Relaxed structures from a DFT study of Ag on Cu's site at the extrinsic stacking fault on (111) in Cu (Fm-3m)

They can include metastable forms and reference structures, such as a clean host or a free molecule. Learned potentials proposed many of the starting structures, and made any amorphous part.

A guest at one site (AgCu155), relaxed in r2SCAN:
156
Lattice="7.5852 -4.3793 0 0 8.7586 0 0 0 26.8477" pbc="T T T"
Cu 5.057 -2.92 2.053
Cu 1.264 -0.73 2.053
Cu 3.793 -0.73 2.053
Cu 6.321 -0.73 2.053
Cu 0 1.46 2.053
Cu 2.528 1.46 2.052
Cu 5.057 1.46 2.053
Cu 1.264 3.649 2.053
Cu 3.793 3.649 2.053
Cu 6.321 3.649 2.053
Cu 0 5.839 2.053
Cu 2.528 5.839 2.053
Cu 6.321 -3.649 4.113
Cu 2.528 -1.46 4.113
Cu 5.056 -1.46 4.113
Cu 1.264 0.73 4.112
Cu 3.792 0.73 4.112
Cu 6.32 0.73 4.113
Cu 0 2.92 4.113
Cu 2.528 2.919 4.112
Cu 5.057 2.92 4.113
Cu 1.264 5.108 4.113
Cu 3.793 5.108 4.113
Cu 0.001 7.299 4.113
Cu 6.319 -2.188 6.173
Cu 0.001 0 6.173
Cu 2.528 -0.001 6.172
Cu 5.056 0 6.173
Cu 7.583 0.001 6.173
Cu 1.263 2.19 6.172
Cu 3.793 2.19 6.172
Cu 6.323 2.191 6.173
Cu 2.528 4.378 6.173
Cu 5.059 4.38 6.173
Cu 1.265 6.567 6.173
Cu 3.792 6.567 6.173
Cu 5.057 -2.92 8.234
Cu 7.579 -2.916 8.229
Cu 3.792 -0.737 8.229
Cu 6.319 -0.729 8.238
Cu 2.528 1.46 8.228
Cu 5.063 1.464 8.229
Cu 1.258 3.653 8.229
Cu 3.799 3.653 8.229
Cu 6.323 3.65 8.238
Cu 0 5.839 8.234
Cu 2.528 5.837 8.238
Cu 1.264 8.021 8.229
Cu 2.528 -1.454 10.312
Cu 5.066 -1.466 10.306
Cu 1.235 0.713 10.262
Cu 3.822 0.713 10.262
Cu 6.33 0.725 10.306
Cu 0.005 2.916 10.312
Cu 5.051 2.916 10.312
Cu 7.576 2.914 10.306
Cu 2.528 2.953 10.262
Cu 1.264 5.12 10.306
Cu 3.793 5.12 10.306
Cu 6.312 5.104 10.306
Cu 5.057 -2.92 12.387
Cu 7.529 -2.92 12.387
Cu 3.821 -0.778 12.387
Cu 6.321 -0.73 12.387
Ag 2.528 1.46 12.387
Cu 5.113 1.46 12.387
Cu 6.321 3.649 12.387
Cu 1.236 3.698 12.387
Cu 3.821 3.698 12.387
Cu 0 5.839 12.387
Cu 2.528 5.839 12.387
Cu 1.236 7.98 12.387
Cu 6.312 -2.185 14.467
Cu 0.005 0.003 14.461
Cu 2.528 -0.034 14.511
Cu 5.051 0.003 14.461
Cu 7.576 0.006 14.467
Cu 1.235 2.207 14.511
Cu 3.822 2.207 14.511
Cu 6.33 2.194 14.467
Cu 2.528 4.373 14.461
Cu 5.066 4.385 14.467
Cu 1.264 6.558 14.467
Cu 3.793 6.558 14.467
Cu 5.057 -2.92 16.539
Cu 7.579 -2.923 16.544
Cu 3.799 -0.733 16.544
Cu 6.323 -0.731 16.535
Cu 2.528 1.46 16.545
Cu 5.063 1.456 16.544
Cu 6.319 3.648 16.535
Cu 1.264 3.657 16.544
Cu 3.792 3.657 16.544
Cu 0 5.839 16.539
Cu 2.528 5.841 16.535
Cu 1.258 8.025 16.544
Cu 2.528 -1.459 18.6
Cu 5.059 -1.46 18.6
Cu 1.263 0.729 18.601
Cu 3.793 0.729 18.601
Cu 6.323 0.728 18.6
Cu 0.001 2.919 18.6
Cu 2.528 2.92 18.601
Cu 5.056 2.919 18.6
Cu 7.583 2.919 18.6
Cu 1.265 5.111 18.6
Cu 3.792 5.111 18.6
Cu 6.319 5.107 18.6
Cu 3.793 -2.189 20.66
Cu 6.321 -2.19 20.66
Cu 0 0 20.66
Cu 2.528 0 20.661
Cu 5.057 0 20.66
Cu 1.264 2.19 20.661
Cu 3.792 2.19 20.661
Cu 6.32 2.189 20.66
Cu 0.001 4.379 20.66
Cu 2.528 4.38 20.66
Cu 5.056 4.379 20.66
Cu 1.264 6.57 20.66
Cu 5.057 -2.92 22.72
Cu 1.264 -0.73 22.72
Cu 3.793 -0.73 22.72
Cu 6.321 -0.73 22.72
Cu 0 1.46 22.72
Cu 2.528 1.46 22.721
Cu 5.057 1.46 22.72
Cu 1.264 3.649 22.72
Cu 3.793 3.649 22.72
Cu 6.321 3.649 22.72
Cu 0 5.839 22.72
Cu 2.528 5.839 22.72
Cu 6.321 -3.649 24.78
Cu 2.528 -1.46 24.78
Cu 5.057 -1.46 24.78
Cu 1.264 0.73 24.781
Cu 3.793 0.73 24.781
Cu 6.321 0.73 24.78
Cu 0 2.92 24.78
Cu 2.528 2.92 24.781
Cu 5.057 2.92 24.78
Cu 1.264 5.109 24.78
Cu 3.793 5.109 24.78
Cu 0 7.299 24.78
Cu 3.793 -2.19 26.84
Cu 6.321 -2.19 26.84
Cu 0 0 26.84
Cu 2.528 0 26.84
Cu 5.057 0 26.84
Cu 1.264 2.19 26.84
Cu 3.793 2.19 26.84
Cu 6.321 2.19 26.84
Cu 0 4.379 26.84
Cu 2.528 4.379 26.84
Cu 5.057 4.379 26.84
Cu 1.264 6.569 26.84

A guest at one site (AgCu155), relaxed in r2SCAN:
156
Lattice="7.5852 -4.3793 0 0 8.7586 0 0 0 26.8477" pbc="T T T"
Cu 1.264 -0.731 2.047
Cu 3.792 -0.729 2.048
Cu -0.001 1.46 2.047
Cu 2.529 1.46 2.047
Cu 1.264 3.648 2.048
Cu 6.322 3.65 2.048
Cu 5.055 -2.919 2.051
Cu 6.32 -0.729 2.051
Cu 5.058 1.46 2.051
Cu 3.794 3.65 2.051
Cu 0 5.838 2.051
Cu 2.528 5.838 2.051
Cu 6.32 -3.648 4.107
Cu 5.052 -1.457 4.111
Cu 7.583 -1.46 4.107
Cu 1.264 0.73 4.103
Cu 3.793 0.731 4.107
Cu 6.321 0.73 4.116
Cu 2.53 2.92 4.107
Cu 5.061 2.922 4.111
Cu 1.264 5.104 4.111
Cu 3.793 5.109 4.116
Cu 0.001 7.297 4.107
Cu 2.528 7.297 4.107
Cu 6.31 -2.183 6.161
Cu 2.529 -0.001 6.159
Cu 5.052 0.004 6.177
Cu 7.584 -0.006 6.177
Cu 1.264 2.191 6.159
Cu 3.804 2.196 6.161
Cu 6.327 2.192 6.177
Cu 2.53 4.373 6.177
Cu 5.061 4.384 6.177
Cu 7.584 4.379 6.159
Cu 1.264 6.556 6.161
Cu 3.787 6.571 6.177
Cu 5.046 -2.911 8.238
Cu 7.556 -2.902 8.189
Cu 3.783 -0.724 8.245
Cu 6.308 -0.725 8.238
Cu 2.558 1.477 8.189
Cu 5.067 1.468 8.238
Cu 1.264 3.638 8.245
Cu 3.805 3.654 8.238
Cu 6.331 3.655 8.245
Cu 0.002 5.826 8.238
Cu 2.526 5.826 8.238
Cu 1.264 7.995 8.189
Cu 5.05 -1.456 10.319
Cu 7.55 -1.415 10.319
Ag 1.264 0.73 10.319
Cu 3.849 0.738 10.319
Cu 6.321 0.73 10.319
Cu 5.064 2.924 10.319
Cu 7.564 2.866 10.319
Cu 2.564 2.965 10.319
Cu 1.264 5.101 10.319
Cu 3.793 5.109 10.319
Cu 6.264 5.117 10.319
Cu 2.55 7.246 10.319
Cu 5.046 -2.911 12.399
Cu 7.555 -2.902 12.446
Cu 3.783 -0.724 12.391
Cu 6.309 -0.725 12.399
Cu 2.558 1.477 12.446
Cu 5.067 1.468 12.399
Cu 1.264 3.638 12.391
Cu 3.805 3.655 12.399
Cu 6.331 3.655 12.391
Cu 0.002 5.826 12.399
Cu 2.527 5.826 12.399
Cu 1.264 7.994 12.446
Cu 6.311 -2.184 14.479
Cu 2.53 -0.001 14.48
Cu 5.053 0.004 14.464
Cu 7.584 -0.005 14.464
Cu 1.264 2.191 14.48
Cu 3.803 2.195 14.479
Cu 6.326 2.191 14.464
Cu 2.53 4.374 14.464
Cu 5.061 4.383 14.464
Cu 7.584 4.379 14.48
Cu 1.264 6.557 14.479
Cu 3.787 6.571 14.464
Cu 7.584 -2.919 16.54
Cu 3.794 -0.731 16.537
Cu 6.32 -0.728 16.536
Cu 2.53 1.46 16.54
Cu 5.059 1.46 16.536
Cu 7.584 1.458 16.536
Cu 6.319 3.648 16.537
Cu 1.264 3.651 16.537
Cu 3.793 3.651 16.536
Cu 2.53 5.837 16.536
Cu 5.055 5.839 16.536
Cu 1.264 8.027 16.54
Cu 6.32 -3.65 18.596
Cu 2.529 -1.46 18.596
Cu 5.058 -1.46 18.596
Cu 1.264 0.73 18.597
Cu 3.793 0.729 18.596
Cu 6.321 0.73 18.596
Cu 0 2.92 18.596
Cu 2.528 2.92 18.596
Cu 5.056 2.919 18.596
Cu 1.264 5.11 18.596
Cu 3.793 5.109 18.596
Cu -0.001 7.298 18.596
Cu 3.793 -2.19 20.656
Cu 6.321 -2.19 20.656
Cu 0 0 20.656
Cu 2.529 0 20.656
Cu 5.057 0 20.656
Cu 1.264 2.19 20.656
Cu 3.792 2.189 20.656
Cu 6.321 2.19 20.656
Cu 0 4.379 20.656
Cu 2.528 4.379 20.656
Cu 5.057 4.379 20.656
Cu 1.264 6.569 20.656
Cu 5.057 -2.919 22.716
Cu 1.264 -0.73 22.716
Cu 3.792 -0.73 22.716
Cu 6.321 -0.73 22.716
Cu 0 1.46 22.716
Cu 2.528 1.46 22.716
Cu 5.057 1.46 22.716
Cu 1.264 3.649 22.716
Cu 3.793 3.649 22.716
Cu 6.321 3.649 22.716
Cu 0 5.839 22.716
Cu 2.528 5.839 22.716
Cu 6.321 -3.649 24.776
Cu 2.528 -1.46 24.776
Cu 5.056 -1.46 24.777
Cu 1.264 0.73 24.776
Cu 3.793 0.73 24.776
Cu 6.321 0.73 24.777
Cu 0 2.919 24.776
Cu 2.529 2.919 24.776
Cu 5.057 2.92 24.777
Cu 1.264 5.109 24.777
Cu 3.793 5.109 24.777
Cu 0 7.299 24.776
Cu 3.792 -2.19 26.837
Cu 6.32 -2.189 26.837
Cu 0 0 26.835
Cu 2.528 0 26.835
Cu 5.057 0 26.837
Cu 1.264 2.19 26.835
Cu 3.793 2.19 26.837
Cu 6.321 2.19 26.837
Cu 0 4.379 26.837
Cu 2.529 4.379 26.837
Cu 5.057 4.38 26.837
Cu 1.264 6.568 26.837

A guest at one site (AgCu155), relaxed in r2SCAN:
156
Lattice="7.5852 -4.3793 0 0 8.7586 0 0 0 26.8477" pbc="T T T"
Cu 7.584 -2.918 2.043
Cu 3.792 -0.731 2.043
Cu 6.316 -0.727 2.047
Cu 2.528 1.46 2.039
Cu 5.058 1.461 2.043
Cu 1.262 3.649 2.043
Cu 3.794 3.649 2.043
Cu 6.326 3.652 2.047
Cu 2.528 5.834 2.047
Cu 1.265 8.027 2.043
Cu 5.057 -2.92 2.051
Cu 0 5.839 2.051
Cu 6.325 -3.645 4.113
Cu 5.051 -1.458 4.113
Cu 7.574 -1.453 4.097
Cu 1.263 0.729 4.096
Cu 3.794 0.729 4.096
Cu 6.317 0.734 4.113
Cu 2.528 2.921 4.096
Cu 5.068 2.926 4.097
Cu 1.263 5.103 4.113
Cu 3.794 5.103 4.113
Cu 0.006 7.301 4.113
Cu 2.528 7.286 4.097
Cu 2.528 -0.035 6.126
Cu 1.234 2.207 6.126
Cu 3.823 2.207 6.126
Cu 6.311 -2.182 6.175
Cu 0.008 0.004 6.181
Cu 5.049 0.004 6.181
Cu 7.574 0.005 6.175
Cu 6.331 2.197 6.175
Cu 2.528 4.37 6.181
Cu 5.068 4.385 6.175
Cu 1.265 6.556 6.175
Cu 3.791 6.556 6.175
Cu 7.529 -2.918 8.25
Cu 3.82 -0.779 8.25
Ag 2.528 1.46 8.247
Cu 5.113 1.461 8.25
Cu 1.235 3.697 8.25
Cu 3.821 3.697 8.25
Cu 1.237 7.98 8.25
Cu 5.057 -2.92 8.251
Cu 6.32 -0.729 8.251
Cu 6.322 3.65 8.251
Cu 0 5.839 8.251
Cu 2.528 5.838 8.251
Cu 2.528 -1.454 10.326
Cu 5.065 -1.465 10.333
Cu 6.33 0.725 10.333
Cu 0.005 2.917 10.326
Cu 5.052 2.917 10.326
Cu 7.577 2.914 10.333
Cu 1.264 5.119 10.333
Cu 3.793 5.119 10.333
Cu 6.312 5.105 10.333
Cu 1.235 0.713 10.375
Cu 3.821 0.713 10.375
Cu 2.528 2.953 10.375
Cu 5.057 -2.92 12.402
Cu 7.579 -2.916 12.407
Cu 3.792 -0.737 12.407
Cu 6.319 -0.729 12.399
Cu 2.528 1.46 12.409
Cu 5.063 1.464 12.407
Cu 1.258 3.653 12.407
Cu 3.799 3.653 12.407
Cu 6.323 3.65 12.399
Cu 0 5.839 12.402
Cu 2.528 5.837 12.399
Cu 1.264 8.021 12.407
Cu 6.319 -2.188 14.468
Cu 0.001 0 14.468
Cu 2.528 -0.001 14.469
Cu 5.056 0 14.468
Cu 7.583 0.001 14.468
Cu 1.263 2.19 14.469
Cu 3.793 2.19 14.469
Cu 6.323 2.191 14.468
Cu 2.528 4.379 14.468
Cu 5.059 4.38 14.468
Cu 1.265 6.567 14.468
Cu 3.792 6.567 14.468
Cu 5.057 -2.92 16.534
Cu 1.264 -0.73 16.533
Cu 3.793 -0.73 16.533
Cu 6.321 -0.73 16.534
Cu 0 1.46 16.533
Cu 2.528 1.46 16.533
Cu 5.057 1.46 16.533
Cu 1.264 3.65 16.533
Cu 3.793 3.65 16.533
Cu 6.321 3.65 16.534
Cu 0 5.839 16.534
Cu 2.528 5.839 16.534
Cu 6.321 -3.649 18.592
Cu 2.528 -1.46 18.592
Cu 5.057 -1.46 18.592
Cu 1.264 0.73 18.592
Cu 3.793 0.73 18.592
Cu 6.321 0.73 18.592
Cu 0 2.92 18.592
Cu 2.528 2.92 18.592
Cu 5.057 2.92 18.592
Cu 1.264 5.109 18.592
Cu 3.793 5.109 18.592
Cu 0 7.299 18.592
Cu 3.793 -2.19 20.652
Cu 6.321 -2.19 20.652
Cu 0 0 20.652
Cu 2.528 0 20.652
Cu 5.057 0 20.652
Cu 1.264 2.19 20.652
Cu 3.793 2.19 20.652
Cu 6.321 2.19 20.652
Cu 0 4.379 20.652
Cu 2.528 4.379 20.652
Cu 5.057 4.379 20.652
Cu 1.264 6.569 20.652
Cu 5.057 -2.92 22.712
Cu 1.264 -0.73 22.712
Cu 3.792 -0.73 22.712
Cu 6.321 -0.73 22.712
Cu 0 1.46 22.712
Cu 2.528 1.46 22.711
Cu 5.057 1.46 22.712
Cu 1.264 3.649 22.712
Cu 3.793 3.649 22.712
Cu 6.321 3.65 22.712
Cu 0 5.839 22.712
Cu 2.528 5.839 22.712
Cu 6.321 -3.649 24.773
Cu 2.528 -1.46 24.773
Cu 5.056 -1.46 24.773
Cu 1.264 0.73 24.771
Cu 3.793 0.73 24.771
Cu 6.321 0.73 24.773
Cu -0.001 2.92 24.773
Cu 2.528 2.92 24.771
Cu 5.057 2.92 24.773
Cu 1.264 5.109 24.773
Cu 3.793 5.109 24.773
Cu 0 7.299 24.773
Cu 6.32 -2.189 26.834
Cu 0.001 0.001 26.832
Cu 2.528 -0.001 26.83
Cu 5.056 0.001 26.832
Cu 7.584 0.001 26.834
Cu 1.264 2.19 26.83
Cu 3.793 2.19 26.83
Cu 6.322 2.19 26.834
Cu 2.528 4.378 26.832
Cu 5.058 4.38 26.834
Cu 1.264 6.568 26.834
Cu 3.793 6.568 26.834

A guest at one site (AgCu155), relaxed in r2SCAN:
156
Lattice="7.5852 -4.3793 0 0 8.7586 0 0 0 26.8477" pbc="T T T"
Cu 5.057 -2.92 2.059
Cu 7.529 -2.92 2.059
Cu 3.82 -0.778 2.059
Cu 6.321 -0.73 2.059
Ag 2.528 1.46 2.059
Cu 5.112 1.46 2.059
Cu 6.321 3.649 2.059
Cu 1.236 3.698 2.059
Cu 3.82 3.698 2.059
Cu 0 5.839 2.059
Cu 2.528 5.839 2.059
Cu 1.236 7.98 2.059
Cu 2.528 -1.451 4.129
Cu 5.068 -1.465 4.135
Cu 6.331 0.723 4.135
Cu 0.007 2.915 4.129
Cu 5.049 2.915 4.129
Cu 7.574 2.914 4.135
Cu 1.265 5.122 4.135
Cu 3.792 5.122 4.135
Cu 6.311 5.102 4.135
Cu 1.234 0.712 4.182
Cu 3.823 0.712 4.182
Cu 2.528 2.954 4.182
Cu 3.794 -2.184 6.197
Cu 6.325 -2.194 6.197
Cu 2.528 -0.001 6.213
Cu 5.068 -0.006 6.212
Cu 1.263 2.19 6.213
Cu 3.794 2.19 6.213
Cu 6.317 2.186 6.197
Cu 0.006 4.378 6.197
Cu 2.528 4.392 6.212
Cu 5.051 4.378 6.197
Cu 7.574 4.373 6.212
Cu 1.263 6.575 6.197
Cu 5.057 -2.92 8.258
Cu 7.584 -2.921 8.266
Cu 3.794 -0.73 8.266
Cu 6.325 -0.732 8.262
Cu 2.528 1.46 8.269
Cu 5.058 1.458 8.266
Cu 6.317 3.647 8.262
Cu 1.265 3.651 8.266
Cu 3.792 3.651 8.266
Cu 0 5.839 8.258
Cu 2.528 5.844 8.262
Cu 1.263 8.029 8.266
Cu 2.528 -1.459 10.33
Cu 5.058 -1.46 10.328
Cu 1.264 0.73 10.331
Cu 3.793 0.73 10.331
Cu 6.322 0.729 10.328
Cu 0.001 2.919 10.33
Cu 2.528 2.92 10.331
Cu 5.056 2.919 10.33
Cu 7.584 2.919 10.328
Cu 1.264 5.11 10.328
Cu 3.793 5.11 10.328
Cu 6.32 5.109 10.328
Cu 5.057 -2.92 12.392
Cu 1.264 -0.73 12.393
Cu 3.793 -0.73 12.393
Cu 6.321 -0.73 12.392
Cu 0 1.46 12.393
Cu 2.528 1.46 12.394
Cu 5.057 1.46 12.393
Cu 1.264 3.65 12.393
Cu 3.793 3.65 12.393
Cu 6.321 3.649 12.392
Cu 0 5.839 12.392
Cu 2.528 5.839 12.392
Cu 3.793 -2.19 14.456
Cu 6.321 -2.19 14.456
Cu 0 0 14.456
Cu 2.528 0 14.456
Cu 5.057 0 14.456
Cu 1.264 2.19 14.456
Cu 3.793 2.19 14.456
Cu 6.321 2.19 14.456
Cu 0 4.379 14.456
Cu 2.528 4.379 14.456
Cu 5.057 4.379 14.456
Cu 1.264 6.569 14.456
Cu 5.057 -2.92 16.521
Cu 1.264 -0.73 16.521
Cu 3.793 -0.73 16.521
Cu 6.321 -0.73 16.521
Cu 0 1.46 16.521
Cu 2.528 1.46 16.521
Cu 5.057 1.46 16.521
Cu 1.264 3.649 16.521
Cu 3.793 3.649 16.521
Cu 6.321 3.65 16.521
Cu 0 5.839 16.521
Cu 2.528 5.839 16.521
Cu 6.321 -3.649 18.581
Cu 2.528 -1.46 18.581
Cu 5.056 -1.46 18.581
Cu 1.264 0.73 18.579
Cu 3.793 0.73 18.579
Cu 6.321 0.73 18.581
Cu -0.001 2.92 18.581
Cu 2.528 2.92 18.579
Cu 5.057 2.92 18.581
Cu 1.264 5.109 18.581
Cu 3.793 5.109 18.581
Cu 0 7.299 18.581
Cu 6.32 -2.189 20.642
Cu 0.001 0.001 20.64
Cu 2.528 -0.001 20.638
Cu 5.056 0.001 20.64
Cu 7.584 0.001 20.642
Cu 1.264 2.19 20.638
Cu 3.793 2.19 20.638
Cu 6.322 2.19 20.642
Cu 2.528 4.378 20.64
Cu 5.058 4.38 20.642
Cu 1.264 6.568 20.642
Cu 3.793 6.568 20.642
Cu 5.057 -2.92 22.706
Cu 7.584 -2.918 22.698
Cu 3.792 -0.731 22.698
Cu 6.316 -0.727 22.702
Cu 2.528 1.46 22.695
Cu 5.058 1.461 22.698
Cu 1.262 3.649 22.698
Cu 3.794 3.649 22.698
Cu 6.325 3.652 22.702
Cu 0 5.839 22.706
Cu 2.528 5.834 22.702
Cu 1.265 8.027 22.698
Cu 6.325 -3.645 24.768
Cu 5.051 -1.458 24.768
Cu 7.574 -1.453 24.753
Cu 1.263 0.729 24.752
Cu 3.794 0.729 24.752
Cu 6.317 0.734 24.768
Cu 2.528 2.921 24.752
Cu 5.068 2.926 24.753
Cu 1.263 5.103 24.768
Cu 3.794 5.103 24.768
Cu 0.006 7.301 24.768
Cu 2.528 7.286 24.753
Cu 6.311 -2.183 26.83
Cu 0.007 0.004 26.836
Cu 2.528 -0.035 26.783
Cu 5.049 0.004 26.836
Cu 7.574 0.005 26.83
Cu 1.234 2.207 26.783
Cu 3.823 2.207 26.783
Cu 6.331 2.197 26.83
Cu 2.528 4.371 26.836
Cu 5.068 4.385 26.83
Cu 1.265 6.557 26.83
Cu 3.792 6.557 26.83

A guest at one site (AgCu155), relaxed in r2SCAN:
156
Lattice="7.5852 -4.3793 0 0 8.7586 0 0 0 26.8477" pbc="T T T"
Cu 5.064 -2.924 2.065
Cu 1.294 -0.747 2.118
Cu 3.803 -0.737 2.072
Cu 6.322 -0.717 2.072
Cu 0 1.495 2.118
Cu 2.521 1.456 2.065
Cu 5.046 1.454 2.072
Cu 3.782 3.642 2.072
Cu 6.291 3.632 2.118
Cu 1.263 3.662 2.072
Cu 0 5.848 2.065
Cu 2.54 5.834 2.072
Cu 6.32 -3.649 4.149
Cu 2.539 -1.466 4.148
Cu 5.062 -1.461 4.133
Cu 1.265 0.731 4.149
Cu 3.788 0.726 4.133
Cu 6.32 0.736 4.133
Cu 0 2.932 4.148
Cu 2.523 2.918 4.133
Cu 5.046 2.913 4.148
Cu 1.266 5.115 4.133
Cu 3.797 5.105 4.133
Cu 0 7.297 4.149
Cu 3.797 -2.192 6.199
Cu 6.322 -2.188 6.203
Cu 0 0 6.206
Cu 2.529 -0.002 6.203
Cu 5.057 0 6.195
Cu 1.263 2.191 6.203
Cu 3.788 2.187 6.199
Cu 6.319 2.19 6.203
Cu 0 4.384 6.199
Cu 2.528 4.379 6.195
Cu 5.056 4.378 6.203
Cu 1.266 6.569 6.203
Cu 5.058 -2.92 8.261
Cu 1.265 -0.73 8.262
Cu 3.794 -0.731 8.258
Cu 6.321 -0.729 8.258
Cu 0 1.46 8.262
Cu 2.528 1.459 8.261
Cu 5.056 1.459 8.258
Cu 3.791 3.649 8.258
Cu 6.321 3.649 8.262
Cu 1.264 3.651 8.258
Cu 0 5.84 8.261
Cu 2.53 5.838 8.258
Cu 6.321 -3.649 10.326
Cu 2.529 -1.46 10.325
Cu 5.057 -1.46 10.325
Cu 1.264 0.73 10.326
Cu 3.792 0.73 10.325
Cu 6.321 0.73 10.325
Cu 0 2.92 10.325
Cu 2.528 2.92 10.325
Cu 5.056 2.919 10.325
Cu 1.264 5.109 10.325
Cu 3.793 5.109 10.325
Cu 0 7.299 10.326
Cu 5.056 -2.919 12.389
Cu 1.264 -0.73 12.389
Cu 3.793 -0.73 12.388
Cu 6.321 -0.73 12.388
Cu 0 1.46 12.389
Cu 2.529 1.46 12.389
Cu 5.057 1.46 12.388
Cu 1.264 3.649 12.388
Cu 3.793 3.649 12.388
Cu 6.321 3.649 12.389
Cu 0 5.839 12.389
Cu 2.528 5.839 12.388
Cu 3.792 -2.19 14.452
Cu 6.321 -2.19 14.452
Cu 0 0 14.452
Cu 2.529 0 14.452
Cu 5.057 0 14.452
Cu 1.264 2.19 14.452
Cu 3.793 2.19 14.452
Cu 6.321 2.189 14.452
Cu 0 4.379 14.452
Cu 2.528 4.379 14.452
Cu 5.057 4.379 14.452
Cu 1.264 6.569 14.452
Cu 5.056 -2.919 16.518
Cu 1.264 -0.73 16.516
Cu 3.792 -0.73 16.518
Cu 6.321 -0.73 16.518
Cu 0 1.46 16.516
Cu 2.529 1.46 16.518
Cu 5.057 1.46 16.518
Cu 1.264 3.649 16.518
Cu 3.793 3.65 16.518
Cu 6.321 3.649 16.516
Cu 0 5.838 16.518
Cu 2.528 5.839 16.518
Cu 6.321 -3.649 18.574
Cu 2.528 -1.459 18.575
Cu 5.056 -1.459 18.578
Cu 1.265 0.73 18.574
Cu 3.794 0.731 18.578
Cu 6.321 0.729 18.578
Cu 0 2.919 18.575
Cu 2.53 2.92 18.578
Cu 5.058 2.92 18.575
Cu 1.264 5.108 18.578
Cu 3.791 5.11 18.578
Cu 0 7.298 18.574
Cu 3.788 -2.187 20.638
Cu 6.319 -2.19 20.634
Cu 0 0 20.631
Cu 2.529 0.002 20.634
Cu 5.057 0 20.642
Cu 1.266 2.19 20.634
Cu 3.797 2.192 20.638
Cu 6.322 2.188 20.634
Cu 0 4.374 20.638
Cu 2.528 4.379 20.642
Cu 5.056 4.381 20.634
Cu 1.263 6.568 20.634
Cu 5.046 -2.913 22.689
Cu 1.265 -0.731 22.688
Cu 3.788 -0.726 22.704
Cu 6.32 -0.736 22.704
Cu 0 1.461 22.688
Cu 2.539 1.466 22.689
Cu 5.062 1.461 22.704
Cu 1.266 3.644 22.704
Cu 6.32 3.649 22.688
Cu 3.797 3.653 22.704
Cu 0 5.827 22.689
Cu 2.523 5.841 22.704
Cu 6.291 -3.632 24.719
Cu 1.294 0.747 24.719
Cu 0 7.264 24.719
Cu 2.521 -1.456 24.772
Cu 5.046 -1.454 24.766
Cu 3.803 0.737 24.766
Cu 6.322 0.718 24.766
Cu 0 2.911 24.772
Cu 2.54 2.925 24.766
Cu 5.064 2.924 24.772
Cu 1.263 5.097 24.766
Cu 3.782 5.116 24.766
Cu 3.793 -2.19 26.842
Cu 6.293 -2.141 26.842
Ag 0 0 26.842
Cu 2.584 0 26.842
Cu 5.057 0 26.842
Cu 6.293 2.141 26.842
Cu 1.292 2.238 26.842
Cu 3.793 2.19 26.842
Cu 0 4.379 26.842
Cu 2.528 4.379 26.842
Cu 5.001 4.379 26.842
Cu 1.292 6.521 26.842
